Relaxed crystal structures

LaIrS (P213), relaxed in r2SCAN:
{"group": "P2_13", "cell": {"a": 6.285}, "sites": [["Ir", "4a", 0.0838, 0.0838, 0.0838], ["La", "4a", 0.4183, 0.4183, 0.4183], ["S", "4a", 0.6883, 0.6883, 0.6883]]}

OsTeSe (P213), relaxed in r2SCAN:
{"group": "P2_13", "cell": {"a": 6.214}, "sites": [["Os", "4a", 0.006, 0.006, 0.006], ["Te", "4a", 0.3747, 0.3747, 0.3747], ["Se", "4a", 0.6224, 0.6224, 0.6224]]}

PtGeSe (P213), relaxed in r2SCAN:
{"group": "P2_13", "cell": {"a": 6.062}, "sites": [["Pt", "4a", 0.9919, 0.9919, 0.9919], ["Ge", "4a", 0.3831, 0.3831, 0.3831], ["Se", "4a", 0.6182, 0.6182, 0.6182]]}

RuTeSe (Pmn21), relaxed in r2SCAN:
{"group": "Pmn2_1", "cell": {"a": 3.911, "b": 5.113, "c": 6.222}, "sites": [["Ru", "2a", 0, 0.741, 0], ["Te", "2a", 0, 0.9651, 0.3723], ["Se", "2a", 0, 0.5382, 0.6305]]}

RuTeSe (Pbca), relaxed in r2SCAN:
{"group": "Pbca", "cell": {"a": 6.216, "b": 6.311, "c": 12.442}, "sites": [["Ru", "8c", 0.0049, 0.1722, 0.3758], ["Te", "8c", 0.1221, 0.0532, 0.1813], ["Se", "8c", 0.8716, 0.3107, 0.0658]]}
